Relaxed crystal structures

Mg4TiN4 (P-1), relaxed in r2SCANh:
{"group": "P-1", "cell": {"a": 5.413, "b": 5.432, "c": 8.201, "alpha": 70.67, "beta": 83.59, "gamma": 68.88}, "sites": [["Mg", "2i", 0.2265, 0.3231, 0.2958], ["Mg", "2i", 0.2366, 0.5549, 0.9263], ["Mg", "2i", 0.2419, 0.9795, 0.0866], ["Mg", "2i", 0.2549, 0.74, 0.5028], ["Ti", "2i", 0.2222, 0.1073, 0.7301], ["N", "2i", 0.0065, 0.9152, 0.696], ["N", "2i", 0.0102, 0.309, 0.8789], ["N", "2i", 0.3403, 0.3193, 0.527], ["N", "2i", 0.4927, 0.8092, 0.8912]]}

Mg24Ti5RuN24 (P1), relaxed in r2SCANh:
{"group": "P1", "cell": {"a": 10.214, "b": 8.913, "c": 8.182, "alpha": 75.07, "beta": 93.62, "gamma": 64.4}, "sites": [["Mg", "1a", 0.968, 0.291, 0.296], ["Mg", "1a", 0.3025, 0.6209, 0.2915], ["Mg", "1a", 0.6369, 0.9571, 0.2952], ["Mg", "1a", 0.0317, 0.7041, 0.7038], ["Mg", "1a", 0.7037, 0.3682, 0.7045], ["Mg", "1a", 0.3689, 0.0396, 0.7077], ["Mg", "1a", 0.8965, 0.4444, 0.9272], ["Mg", "1a", 0.2301, 0.7765, 0.9243], ["Mg", "1a", 0.5612, 0.1146, 0.9226], ["Mg", "1a", 0.1071, 0.5474, 0.0751], ["Mg", "1a", 0.7751, 0.2132, 0.0744], ["Mg", "1a", 0.4412, 0.8826, 0.0737], ["Mg", "1a", 0.7552, 0.7308, 0.0878], ["Mg", "1a", 0.0906, 0.0639, 0.0886], ["Mg", "1a", 0.4228, 0.3961, 0.0815], ["Mg", "1a", 0.2481, 0.2673, 0.9118], ["Mg", "1a", 0.9145, 0.9296, 0.9143], ["Mg", "1a", 0.5789, 0.594, 0.9112], ["Mg", "1a", 0.8409, 0.5742, 0.5028], ["Mg", "1a", 0.1674, 0.9224, 0.5031], ["Mg", "1a", 0.5074, 0.2411, 0.5094], ["Mg", "1a", 0.1668, 0.4163, 0.5061], ["Mg", "1a", 0.8295, 0.0855, 0.4981], ["Mg", "1a", 0.5026, 0.7582, 0.4975], ["Ti", "1a", 0.0416, 0.1409, 0.7337], ["Ru", "1a", 0.3723, 0.4986, 0.7172], ["Ti", "1a", 0.7076, 0.8071, 0.7331], ["Ti", "1a", 0.9644, 0.851, 0.2705], ["Ti", "1a", 0.629, 0.5186, 0.2684], ["Ti", "1a", 0.297, 0.1869, 0.2708], ["N", "1a", 0.6999, 0.6067, 0.696], ["N", "1a", 0.0328, 0.9404, 0.6975], ["N", "1a", 0.3706, 0.2731, 0.7064], ["N", "1a", 0.3051, 0.3856, 0.3087], ["N", "1a", 0.9714, 0.0527, 0.3055], ["N", "1a", 0.6372, 0.7195, 0.3039], ["N", "1a", 0.9035, 0.2048, 0.8815], ["N", "1a", 0.2311, 0.5316, 0.8767], ["N", "1a", 0.5691, 0.869, 0.8807], ["N", "1a", 0.1023, 0.7876, 0.1209], ["N", "1a", 0.7673, 0.4543, 0.1207], ["N", "1a", 0.4354, 0.123, 0.1224], ["N", "1a", 0.0099, 0.3204, 0.531], ["N", "1a", 0.3396, 0.6701, 0.5234], ["N", "1a", 0.6763, 0.9875, 0.5309], ["N", "1a", 0.9954, 0.6699, 0.471], ["N", "1a", 0.6602, 0.3389, 0.4706], ["N", "1a", 0.3292, 0.0058, 0.4734], ["N", "1a", 0.8965, 0.6998, 0.8932], ["N", "1a", 0.2307, 0.032, 0.8934], ["N", "1a", 0.5679, 0.3575, 0.8884], ["N", "1a", 0.107, 0.2936, 0.1126], ["N", "1a", 0.7754, 0.9584, 0.1115], ["N", "1a", 0.4399, 0.6249, 0.108]]}

Mg31Ti8SnN32 (P1), relaxed in r2SCANh:
{"group": "P1", "cell": {"a": 10.853, "b": 10.899, "c": 8.215, "alpha": 70.85, "beta": 83.15, "gamma": 68.62}, "sites": [["Mg", "1a", 0.113, 0.162, 0.296], ["Mg", "1a", 0.6147, 0.1623, 0.304], ["Mg", "1a", 0.1148, 0.6632, 0.2968], ["Mg", "1a", 0.6176, 0.6605, 0.299], ["Mg", "1a", 0.3894, 0.3358, 0.7095], ["Mg", "1a", 0.8859, 0.3404, 0.7009], ["Mg", "1a", 0.3902, 0.8382, 0.7131], ["Mg", "1a", 0.8892, 0.8417, 0.705], ["Sn", "1a", 0.1444, 0.2652, 0.8971], ["Mg", "1a", 0.6211, 0.2772, 0.9302], ["Mg", "1a", 0.1216, 0.78, 0.9278], ["Mg", "1a", 0.6206, 0.7791, 0.93], ["Mg", "1a", 0.3898, 0.2213, 0.0871], ["Mg", "1a", 0.8813, 0.2225, 0.0736], ["Mg", "1a", 0.3845, 0.7243, 0.0792], ["Mg", "1a", 0.884, 0.7244, 0.0738], ["Mg", "1a", 0.1263, 0.495, 0.0836], ["Mg", "1a", 0.6245, 0.4908, 0.0892], ["Mg", "1a", 0.1194, 0.986, 0.0919], ["Mg", "1a", 0.6231, 0.9897, 0.0928], ["Mg", "1a", 0.3782, 0.0141, 0.9194], ["Mg", "1a", 0.8798, 0.0109, 0.9169], ["Mg", "1a", 0.3844, 0.5132, 0.9174], ["Mg", "1a", 0.8825, 0.5109, 0.9095], ["Mg", "1a", 0.1326, 0.3681, 0.5038], ["Mg", "1a", 0.6304, 0.371, 0.5045], ["Mg", "1a", 0.1325, 0.8734, 0.5039], ["Mg", "1a", 0.6294, 0.8703, 0.5086], ["Mg", "1a", 0.3713, 0.13, 0.5059], ["Mg", "1a", 0.8762, 0.1306, 0.5001], ["Mg", "1a", 0.3759, 0.6291, 0.5026], ["Mg", "1a", 0.8736, 0.6324, 0.4955], ["Ti", "1a", 0.1135, 0.0551, 0.7311], ["Ti", "1a", 0.6133, 0.0544, 0.7365], ["Ti", "1a", 0.1125, 0.5634, 0.727], ["Ti", "1a", 0.6136, 0.5543, 0.7328], ["Ti", "1a", 0.3918, 0.4485, 0.2732], ["Ti", "1a", 0.8965, 0.4452, 0.2635], ["Ti", "1a", 0.3942, 0.9424, 0.2821], ["Ti", "1a", 0.889, 0.9472, 0.274], ["N", "1a", 0.0046, 0.4638, 0.6924], ["N", "1a", 0.5068, 0.4576, 0.6995], ["N", "1a", 0.0084, 0.9577, 0.6969], ["N", "1a", 0.5053, 0.9591, 0.7025], ["N", "1a", 0.4992, 0.0428, 0.3119], ["N", "1a", 0.9968, 0.0438, 0.3053], ["N", "1a", 0.5009, 0.5424, 0.3077], ["N", "1a", 1.0009, 0.5409, 0.3027], ["N", "1a", -0.0077, 0.1509, 0.8796], ["N", "1a", 0.5085, 0.1553, 0.8872], ["N", "1a", 0.008, 0.6593, 0.8788], ["N", "1a", 0.5088, 0.6549, 0.884], ["N", "1a", 0.498, 0.3464, 0.1252], ["N", "1a", 1.0067, 0.3437, 0.1057], ["N", "1a", 0.4988, 0.845, 0.1264], ["N", "1a", 0.9953, 0.8458, 0.1242], ["N", "1a", 0.1668, 0.161, 0.5232], ["N", "1a", 0.6741, 0.1602, 0.5346], ["N", "1a", 0.171, 0.6658, 0.5242], ["N", "1a", 0.6736, 0.659, 0.53], ["N", "1a", 0.3338, 0.3408, 0.4741], ["N", "1a", 0.8337, 0.3435, 0.4649], ["N", "1a", 0.3369, 0.8356, 0.4851], ["N", "1a", 0.8312, 0.8407, 0.477], ["N", "1a", 0.25, 0.4174, 0.8901], ["N", "1a", 0.7488, 0.4058, 0.8922], ["N", "1a", 0.2471, 0.906, 0.897], ["N", "1a", 0.7486, 0.9053, 0.8947], ["N", "1a", 0.2571, 0.0862, 0.1324], ["N", "1a", 0.7538, 0.0952, 0.1164], ["N", "1a", 0.2571, 0.598, 0.1131], ["N", "1a", 0.7599, 0.594, 0.1092]]}

CuMg30AlTi8N32 (P1), relaxed in r2SCANh:
{"group": "P1", "cell": {"a": 10.799, "b": 10.853, "c": 8.18, "alpha": 70.38, "beta": 83.51, "gamma": 68.99}, "sites": [["Mg", "1a", 0.113, 0.162, 0.296], ["Al", "1a", 0.607, 0.1605, 0.2814], ["Mg", "1a", 0.1126, 0.6535, 0.3047], ["Mg", "1a", 0.613, 0.6595, 0.2973], ["Mg", "1a", 0.379, 0.3405, 0.7044], ["Mg", "1a", 0.8911, 0.3389, 0.699], ["Mg", "1a", 0.3851, 0.8368, 0.7056], ["Mg", "1a", 0.8896, 0.8344, 0.7084], ["Mg", "1a", 0.1135, 0.2801, 0.9204], ["Mg", "1a", 0.6168, 0.279, 0.9209], ["Mg", "1a", 0.1173, 0.7742, 0.9311], ["Mg", "1a", 0.6181, 0.7754, 0.9268], ["Mg", "1a", 0.3779, 0.2224, 0.0691], ["Mg", "1a", 0.8799, 0.2232, 0.0751], ["Mg", "1a", 0.3803, 0.7193, 0.0763], ["Mg", "1a", 0.8819, 0.7189, 0.0787], ["Mg", "1a", 0.1199, 0.4853, 0.0929], ["Mg", "1a", 0.6215, 0.4882, 0.0886], ["Mg", "1a", 0.1195, 0.9886, 0.0891], ["Mg", "1a", 0.6204, 0.9881, 0.0801], ["Mg", "1a", 0.3769, 0.0086, 0.9128], ["Mg", "1a", 0.8804, 0.0097, 0.9144], ["Mg", "1a", 0.3769, 0.5084, 0.9149], ["Mg", "1a", 0.8755, 0.51, 0.9183], ["Cu", "1a", 0.1339, 0.3638, 0.4551], ["Mg", "1a", 0.621, 0.3669, 0.5], ["Mg", "1a", 0.1279, 0.8703, 0.5042], ["Mg", "1a", 0.6299, 0.8678, 0.5037], ["Mg", "1a", 0.3724, 0.1303, 0.4983], ["Mg", "1a", 0.8685, 0.1277, 0.4936], ["Mg", "1a", 0.3712, 0.6296, 0.4978], ["Mg", "1a", 0.8723, 0.6266, 0.5028], ["Ti", "1a", 0.1103, 0.0531, 0.7305], ["Ti", "1a", 0.6093, 0.0537, 0.7212], ["Ti", "1a", 0.1074, 0.5533, 0.7321], ["Ti", "1a", 0.6099, 0.5519, 0.7305], ["Ti", "1a", 0.3868, 0.4429, 0.2736], ["Ti", "1a", 0.8889, 0.4409, 0.2779], ["Ti", "1a", 0.3906, 0.9469, 0.2702], ["Ti", "1a", 0.888, 0.9432, 0.2761], ["N", "1a", -0.0081, 0.4658, 0.7076], ["N", "1a", 0.5008, 0.4558, 0.697], ["N", "1a", 0.0011, 0.9584, 0.696], ["N", "1a", 0.5038, 0.9549, 0.6968], ["N", "1a", 0.5015, 0.0468, 0.3013], ["N", "1a", 0.996, 0.0408, 0.3049], ["N", "1a", 0.4946, 0.5416, 0.3038], ["N", "1a", 0.9905, 0.5439, 0.3064], ["N", "1a", 0.0019, 0.1532, 0.8813], ["N", "1a", 0.5062, 0.1549, 0.8713], ["N", "1a", 0.0071, 0.6547, 0.885], ["N", "1a", 0.5034, 0.6521, 0.8806], ["N", "1a", 0.4986, 0.3345, 0.1283], ["N", "1a", 0.9913, 0.3432, 0.1242], ["N", "1a", 0.4962, 0.8467, 0.1215], ["N", "1a", 0.9914, 0.8446, 0.1252], ["N", "1a", 0.1758, 0.1507, 0.528], ["N", "1a", 0.6598, 0.1568, 0.4949], ["N", "1a", 0.1695, 0.6614, 0.5296], ["N", "1a", 0.668, 0.6601, 0.5272], ["N", "1a", 0.3337, 0.3356, 0.4751], ["N", "1a", 0.8215, 0.3352, 0.4779], ["N", "1a", 0.3321, 0.8399, 0.4713], ["N", "1a", 0.8317, 0.8362, 0.4791], ["N", "1a", 0.2444, 0.4022, 0.8942], ["N", "1a", 0.7431, 0.4023, 0.8933], ["N", "1a", 0.2453, 0.9023, 0.8943], ["N", "1a", 0.7451, 0.909, 0.8856], ["N", "1a", 0.2546, 0.0936, 0.1092], ["N", "1a", 0.744, 0.0968, 0.1218], ["N", "1a", 0.2532, 0.5923, 0.1109], ["N", "1a", 0.7526, 0.5945, 0.1108]]}

CuMg30GaTi8N32 (P1), relaxed in r2SCANh:
{"group": "P1", "cell": {"a": 10.809, "b": 10.863, "c": 8.189, "alpha": 70.38, "beta": 83.5, "gamma": 68.96}, "sites": [["Mg", "1a", 0.113, 0.162, 0.296], ["Ga", "1a", 0.609, 0.1608, 0.2867], ["Mg", "1a", 0.1125, 0.6536, 0.305], ["Mg", "1a", 0.613, 0.6591, 0.2979], ["Mg", "1a", 0.3794, 0.3396, 0.7052], ["Mg", "1a", 0.8914, 0.339, 0.6996], ["Mg", "1a", 0.385, 0.8366, 0.7063], ["Mg", "1a", 0.8891, 0.8348, 0.7085], ["Mg", "1a", 0.1135, 0.2801, 0.9209], ["Mg", "1a", 0.6165, 0.2785, 0.9222], ["Mg", "1a", 0.1173, 0.7743, 0.9314], ["Mg", "1a", 0.618, 0.7748, 0.9282], ["Mg", "1a", 0.3775, 0.2221, 0.0702], ["Mg", "1a", 0.8804, 0.223, 0.0749], ["Mg", "1a", 0.3802, 0.7192, 0.0767], ["Mg", "1a", 0.8819, 0.7189, 0.0789], ["Mg", "1a", 0.1199, 0.4855, 0.0928], ["Mg", "1a", 0.6212, 0.4885, 0.0889], ["Mg", "1a", 0.1195, 0.9886, 0.0893], ["Mg", "1a", 0.6203, 0.9876, 0.0825], ["Mg", "1a", 0.3767, 0.0082, 0.9141], ["Mg", "1a", 0.8805, 0.0091, 0.9148], ["Mg", "1a", 0.3761, 0.5088, 0.9145], ["Mg", "1a", 0.8753, 0.5099, 0.9189], ["Cu", "1a", 0.1353, 0.3639, 0.4542], ["Mg", "1a", 0.6218, 0.3681, 0.5018], ["Mg", "1a", 0.1278, 0.87, 0.505], ["Mg", "1a", 0.6296, 0.8667, 0.5049], ["Mg", "1a", 0.372, 0.1294, 0.4992], ["Mg", "1a", 0.8706, 0.1281, 0.4953], ["Mg", "1a", 0.371, 0.6292, 0.4985], ["Mg", "1a", 0.8722, 0.6265, 0.5031], ["Ti", "1a", 0.1105, 0.053, 0.731], ["Ti", "1a", 0.6091, 0.0525, 0.725], ["Ti", "1a", 0.1071, 0.5534, 0.7325], ["Ti", "1a", 0.6097, 0.5515, 0.7315], ["Ti", "1a", 0.3864, 0.4432, 0.2741], ["Ti", "1a", 0.8892, 0.4411, 0.278], ["Ti", "1a", 0.3899, 0.9459, 0.2711], ["Ti", "1a", 0.8885, 0.9429, 0.2762], ["N", "1a", 0.9915, 0.4662, 0.7083], ["N", "1a", 0.5007, 0.4556, 0.6978], ["N", "1a", 0.0012, 0.9581, 0.697], ["N", "1a", 0.5038, 0.9549, 0.6974], ["N", "1a", 0.5002, 0.0443, 0.3033], ["N", "1a", 0.9957, 0.0409, 0.3056], ["N", "1a", 0.4949, 0.5408, 0.3046], ["N", "1a", 0.9908, 0.5439, 0.3066], ["N", "1a", 0.0025, 0.1533, 0.8813], ["N", "1a", 0.5057, 0.154, 0.8742], ["N", "1a", 0.0071, 0.655, 0.8851], ["N", "1a", 0.5034, 0.6521, 0.881], ["N", "1a", 0.4961, 0.3373, 0.1257], ["N", "1a", 0.9913, 0.3432, 0.1244], ["N", "1a", 0.4955, 0.8457, 0.1223], ["N", "1a", 0.9921, 0.8444, 0.1257], ["N", "1a", 0.1753, 0.1507, 0.5282], ["N", "1a", 0.6632, 0.1572, 0.5039], ["N", "1a", 0.1693, 0.6611, 0.5299], ["N", "1a", 0.668, 0.6592, 0.5281], ["N", "1a", 0.3348, 0.3342, 0.4758], ["N", "1a", 0.8224, 0.336, 0.4782], ["N", "1a", 0.3317, 0.8392, 0.4726], ["N", "1a", 0.8308, 0.8367, 0.479], ["N", "1a", 0.2441, 0.4022, 0.8943], ["N", "1a", 0.7429, 0.402, 0.8943], ["N", "1a", 0.2454, 0.9022, 0.8945], ["N", "1a", 0.745, 0.9076, 0.8879], ["N", "1a", 0.2542, 0.0932, 0.1099], ["N", "1a", 0.7469, 0.0952, 0.1177], ["N", "1a", 0.2531, 0.5925, 0.1114], ["N", "1a", 0.7526, 0.5942, 0.1114]]}

CuMg31Ti7NbN32 (P1), relaxed in r2SCANh:
{"group": "P1", "cell": {"a": 10.844, "b": 10.9, "c": 8.215, "alpha": 70.37, "beta": 83.54, "gamma": 68.82}, "sites": [["Mg", "1a", 0.113, 0.162, 0.296], ["Mg", "1a", 0.612, 0.1602, 0.297], ["Mg", "1a", 0.1125, 0.6556, 0.3014], ["Mg", "1a", 0.6121, 0.6589, 0.2956], ["Mg", "1a", 0.379, 0.3355, 0.7072], ["Mg", "1a", 0.8985, 0.3382, 0.6951], ["Mg", "1a", 0.3826, 0.8423, 0.7051], ["Mg", "1a", 0.8869, 0.8381, 0.7071], ["Mg", "1a", 0.115, 0.2795, 0.9235], ["Mg", "1a", 0.6166, 0.2711, 0.9315], ["Mg", "1a", 0.1166, 0.7764, 0.93], ["Mg", "1a", 0.6188, 0.7784, 0.9305], ["Mg", "1a", 0.3788, 0.2199, 0.0766], ["Mg", "1a", 0.8826, 0.2208, 0.0744], ["Mg", "1a", 0.3791, 0.7214, 0.0764], ["Mg", "1a", 0.8823, 0.7211, 0.0775], ["Mg", "1a", 0.1195, 0.4874, 0.0916], ["Mg", "1a", 0.6195, 0.4869, 0.0944], ["Mg", "1a", 0.1201, 0.9889, 0.0887], ["Mg", "1a", 0.6208, 0.9882, 0.0895], ["Mg", "1a", 0.3774, 0.0088, 0.9162], ["Mg", "1a", 0.8792, 0.0095, 0.9155], ["Mg", "1a", 0.3707, 0.5062, 0.9179], ["Mg", "1a", 0.8779, 0.5116, 0.9199], ["Cu", "1a", 0.1404, 0.3645, 0.4488], ["Mg", "1a", 0.6229, 0.3636, 0.5026], ["Mg", "1a", 0.1273, 0.8703, 0.5053], ["Mg", "1a", 0.6271, 0.8726, 0.504], ["Mg", "1a", 0.3735, 0.1272, 0.4992], ["Mg", "1a", 0.8718, 0.1294, 0.4989], ["Mg", "1a", 0.3657, 0.6298, 0.4941], ["Mg", "1a", 0.8753, 0.63, 0.4999], ["Ti", "1a", 0.1113, 0.0532, 0.7314], ["Ti", "1a", 0.6103, 0.0523, 0.7327], ["Ti", "1a", 0.1061, 0.5543, 0.7319], ["Nb", "1a", 0.6091, 0.5525, 0.7292], ["Ti", "1a", 0.3872, 0.4436, 0.2711], ["Ti", "1a", 0.8893, 0.4429, 0.2764], ["Ti", "1a", 0.3886, 0.9439, 0.2726], ["Ti", "1a", 0.889, 0.9453, 0.2729], ["N", "1a", 0.9896, 0.4693, 0.7079], ["N", "1a", 0.4977, 0.457, 0.6953], ["N", "1a", 0.0022, 0.9582, 0.6983], ["N", "1a", 0.504, 0.9548, 0.6997], ["N", "1a", 0.4966, 0.0403, 0.3053], ["N", "1a", 0.9961, 0.0418, 0.3059], ["N", "1a", 0.4947, 0.5408, 0.3054], ["N", "1a", 0.9913, 0.5451, 0.3047], ["N", "1a", 0.0055, 0.1553, 0.8795], ["N", "1a", 0.5042, 0.154, 0.8809], ["N", "1a", 0.0065, 0.656, 0.8839], ["N", "1a", 0.505, 0.6553, 0.8798], ["N", "1a", 0.4947, 0.3452, 0.1202], ["N", "1a", 0.9908, 0.3436, 0.1241], ["N", "1a", 0.4937, 0.8437, 0.1235], ["N", "1a", 0.9946, 0.845, 0.125], ["N", "1a", 0.1753, 0.1507, 0.5281], ["N", "1a", 0.6707, 0.1546, 0.5284], ["N", "1a", 0.1662, 0.6618, 0.5284], ["N", "1a", 0.6696, 0.6621, 0.524], ["N", "1a", 0.339, 0.3316, 0.4745], ["N", "1a", 0.8216, 0.3416, 0.4767], ["N", "1a", 0.3328, 0.8349, 0.4768], ["N", "1a", 0.8282, 0.8404, 0.476], ["N", "1a", 0.2431, 0.402, 0.8937], ["N", "1a", 0.7439, 0.4032, 0.8914], ["N", "1a", 0.2461, 0.9028, 0.8943], ["N", "1a", 0.7455, 0.9042, 0.8949], ["N", "1a", 0.2533, 0.0929, 0.1113], ["N", "1a", 0.7532, 0.095, 0.1101], ["N", "1a", 0.2526, 0.5949, 0.109], ["N", "1a", 0.7519, 0.5935, 0.1107]]}

CuMg31Ti7TaN32 (P1), relaxed in r2SCANh:
{"group": "P1", "cell": {"a": 10.855, "b": 10.897, "c": 8.211, "alpha": 70.67, "beta": 83.36, "gamma": 68.65}, "sites": [["Mg", "1a", 0.113, 0.162, 0.296], ["Mg", "1a", 0.6139, 0.1644, 0.2965], ["Mg", "1a", 0.1098, 0.6665, 0.295], ["Mg", "1a", 0.6102, 0.6673, 0.2941], ["Mg", "1a", 0.3843, 0.341, 0.7061], ["Mg", "1a", 0.8897, 0.3409, 0.7018], ["Mg", "1a", 0.3826, 0.8479, 0.7037], ["Mg", "1a", 0.887, 0.8426, 0.7048], ["Mg", "1a", 0.1179, 0.2782, 0.9296], ["Mg", "1a", 0.6196, 0.2751, 0.9325], ["Mg", "1a", 0.1146, 0.7847, 0.9316], ["Mg", "1a", 0.6169, 0.785, 0.9275], ["Mg", "1a", 0.3817, 0.226, 0.0756], ["Mg", "1a", 0.8882, 0.218, 0.0796], ["Mg", "1a", 0.3741, 0.7326, 0.0774], ["Mg", "1a", 0.8777, 0.7256, 0.0729], ["Mg", "1a", 0.1183, 0.4936, 0.0878], ["Mg", "1a", 0.6187, 0.494, 0.0934], ["Cu", "1a", 0.1285, 0.9985, 0.0817], ["Mg", "1a", 0.6213, 0.9934, 0.0877], ["Mg", "1a", 0.3752, 0.0143, 0.9162], ["Mg", "1a", 0.8799, 0.0117, 0.9182], ["Mg", "1a", 0.3716, 0.5127, 0.9181], ["Mg", "1a", 0.8812, 0.5132, 0.9154], ["Mg", "1a", 0.1275, 0.3717, 0.5034], ["Mg", "1a", 0.6249, 0.3708, 0.4999], ["Mg", "1a", 0.1282, 0.8757, 0.4988], ["Mg", "1a", 0.6267, 0.8787, 0.5018], ["Mg", "1a", 0.3711, 0.134, 0.4973], ["Mg", "1a", 0.872, 0.1326, 0.5014], ["Mg", "1a", 0.3651, 0.6368, 0.4932], ["Mg", "1a", 0.875, 0.6363, 0.4947], ["Ti", "1a", 0.11, 0.0564, 0.7367], ["Ti", "1a", 0.6098, 0.0583, 0.7308], ["Ti", "1a", 0.1091, 0.5575, 0.7304], ["Ta", "1a", 0.6089, 0.5591, 0.7286], ["Ti", "1a", 0.387, 0.4512, 0.2707], ["Ti", "1a", 0.8872, 0.4486, 0.2718], ["Ti", "1a", 0.3868, 0.9512, 0.27], ["Ti", "1a", 0.8912, 0.9478, 0.2708], ["N", "1a", 0.002, 0.4619, 0.6959], ["N", "1a", 0.4988, 0.464, 0.6935], ["N", "1a", 0.0026, 0.9605, 0.7014], ["N", "1a", 0.5011, 0.9632, 0.6975], ["N", "1a", 0.4973, 0.0458, 0.3044], ["N", "1a", 0.9939, 0.0454, 0.3116], ["N", "1a", 0.4937, 0.5477, 0.3053], ["N", "1a", 0.9965, 0.5412, 0.3066], ["N", "1a", 0.0018, 0.1621, 0.8765], ["N", "1a", 0.5067, 0.1611, 0.8797], ["N", "1a", 0.0022, 0.6561, 0.8798], ["N", "1a", 0.5046, 0.6614, 0.88], ["N", "1a", 0.4955, 0.3516, 0.1208], ["N", "1a", 0.9919, 0.3473, 0.1226], ["N", "1a", 0.4938, 0.8505, 0.1212], ["N", "1a", 0.9809, 0.8392, 0.1254], ["N", "1a", 0.1692, 0.1618, 0.5292], ["N", "1a", 0.6686, 0.1633, 0.5271], ["N", "1a", 0.166, 0.6648, 0.5265], ["N", "1a", 0.671, 0.6669, 0.5228], ["N", "1a", 0.3297, 0.3442, 0.4736], ["N", "1a", 0.8241, 0.3466, 0.4747], ["N", "1a", 0.3334, 0.841, 0.4766], ["N", "1a", 0.8282, 0.8452, 0.4753], ["N", "1a", 0.2453, 0.4093, 0.8914], ["N", "1a", 0.7451, 0.4106, 0.8882], ["N", "1a", 0.2474, 0.9058, 0.8904], ["N", "1a", 0.7434, 0.9089, 0.89], ["N", "1a", 0.2577, 0.1056, 0.1095], ["N", "1a", 0.7545, 0.1, 0.1096], ["N", "1a", 0.2518, 0.5989, 0.1101], ["N", "1a", 0.7514, 0.5984, 0.1096]]}

AgMg31Ti7NbN32 (P1), relaxed in r2SCANh:
{"group": "P1", "cell": {"a": 10.878, "b": 10.901, "c": 8.232, "alpha": 70.58, "beta": 83.64, "gamma": 68.72}, "sites": [["Mg", "1a", 0.114, 0.158, 0.296], ["Mg", "1a", 0.6161, 0.1609, 0.2982], ["Mg", "1a", 0.114, 0.6597, 0.3001], ["Mg", "1a", 0.6144, 0.6612, 0.2995], ["Mg", "1a", 0.3882, 0.3395, 0.7067], ["Mg", "1a", 0.8834, 0.3464, 0.7035], ["Mg", "1a", 0.3955, 0.8351, 0.7023], ["Mg", "1a", 0.8865, 0.8369, 0.7088], ["Mg", "1a", 0.1217, 0.2762, 0.9331], ["Mg", "1a", 0.6209, 0.2774, 0.93], ["Mg", "1a", 0.1166, 0.772, 0.9361], ["Mg", "1a", 0.6196, 0.7772, 0.93], ["Mg", "1a", 0.3859, 0.2242, 0.0759], ["Mg", "1a", 0.8872, 0.2177, 0.0785], ["Mg", "1a", 0.3832, 0.7229, 0.0772], ["Mg", "1a", 0.8806, 0.7191, 0.0776], ["Mg", "1a", 0.1224, 0.4876, 0.0906], ["Mg", "1a", 0.6228, 0.4892, 0.0902], ["Ag", "1a", 0.1404, 0.9544, 0.1241], ["Mg", "1a", 0.6229, 0.9895, 0.09], ["Mg", "1a", 0.3831, 0.011, 0.9173], ["Mg", "1a", 0.8761, 0.0046, 0.9243], ["Mg", "1a", 0.3804, 0.5107, 0.9162], ["Mg", "1a", 0.8806, 0.5083, 0.9176], ["Mg", "1a", 0.1285, 0.3715, 0.5061], ["Mg", "1a", 0.6266, 0.3718, 0.5063], ["Mg", "1a", 0.1291, 0.8684, 0.5029], ["Mg", "1a", 0.6302, 0.8703, 0.5053], ["Mg", "1a", 0.3765, 0.1301, 0.4976], ["Mg", "1a", 0.8667, 0.1332, 0.5025], ["Mg", "1a", 0.3725, 0.6322, 0.499], ["Mg", "1a", 0.8735, 0.632, 0.4986], ["Nb", "1a", 0.1128, 0.0534, 0.737], ["Ti", "1a", 0.6116, 0.0544, 0.7329], ["Ti", "1a", 0.1119, 0.5538, 0.7337], ["Ti", "1a", 0.6123, 0.5534, 0.7341], ["Ti", "1a", 0.3904, 0.4464, 0.2729], ["Ti", "1a", 0.8907, 0.4441, 0.2739], ["Ti", "1a", 0.3909, 0.9479, 0.2714], ["Ti", "1a", 0.8907, 0.945, 0.2758], ["N", "1a", 0.0039, 0.4596, 0.6983], ["N", "1a", 0.5038, 0.4591, 0.6989], ["N", "1a", 0.0021, 0.9565, 0.705], ["N", "1a", 0.5049, 0.9587, 0.6982], ["N", "1a", 0.5017, 0.0405, 0.3077], ["N", "1a", 0.9867, 0.0464, 0.3233], ["N", "1a", 0.4969, 0.5431, 0.307], ["N", "1a", 0.9989, 0.5379, 0.3089], ["N", "1a", 0.004, 0.1645, 0.8727], ["N", "1a", 0.5079, 0.1553, 0.8816], ["N", "1a", 0.0059, 0.6535, 0.883], ["N", "1a", 0.5084, 0.6536, 0.8831], ["N", "1a", 0.4967, 0.3458, 0.1244], ["N", "1a", 0.9961, 0.3435, 0.1245], ["N", "1a", 0.4965, 0.8458, 0.1236], ["N", "1a", 0.9845, 0.8356, 0.1288], ["N", "1a", 0.1716, 0.161, 0.5269], ["N", "1a", 0.6672, 0.1626, 0.5301], ["N", "1a", 0.1709, 0.6593, 0.5306], ["N", "1a", 0.6714, 0.6594, 0.5311], ["N", "1a", 0.3305, 0.3406, 0.4754], ["N", "1a", 0.8288, 0.3416, 0.4764], ["N", "1a", 0.3302, 0.843, 0.4752], ["N", "1a", 0.8302, 0.8408, 0.4783], ["N", "1a", 0.2479, 0.4063, 0.8931], ["N", "1a", 0.7474, 0.4045, 0.8948], ["N", "1a", 0.2567, 0.8999, 0.8796], ["N", "1a", 0.7463, 0.9038, 0.8929], ["N", "1a", 0.2628, 0.1035, 0.1113], ["N", "1a", 0.7563, 0.0947, 0.1113], ["N", "1a", 0.2547, 0.595, 0.1123], ["N", "1a", 0.7552, 0.594, 0.1133]]}
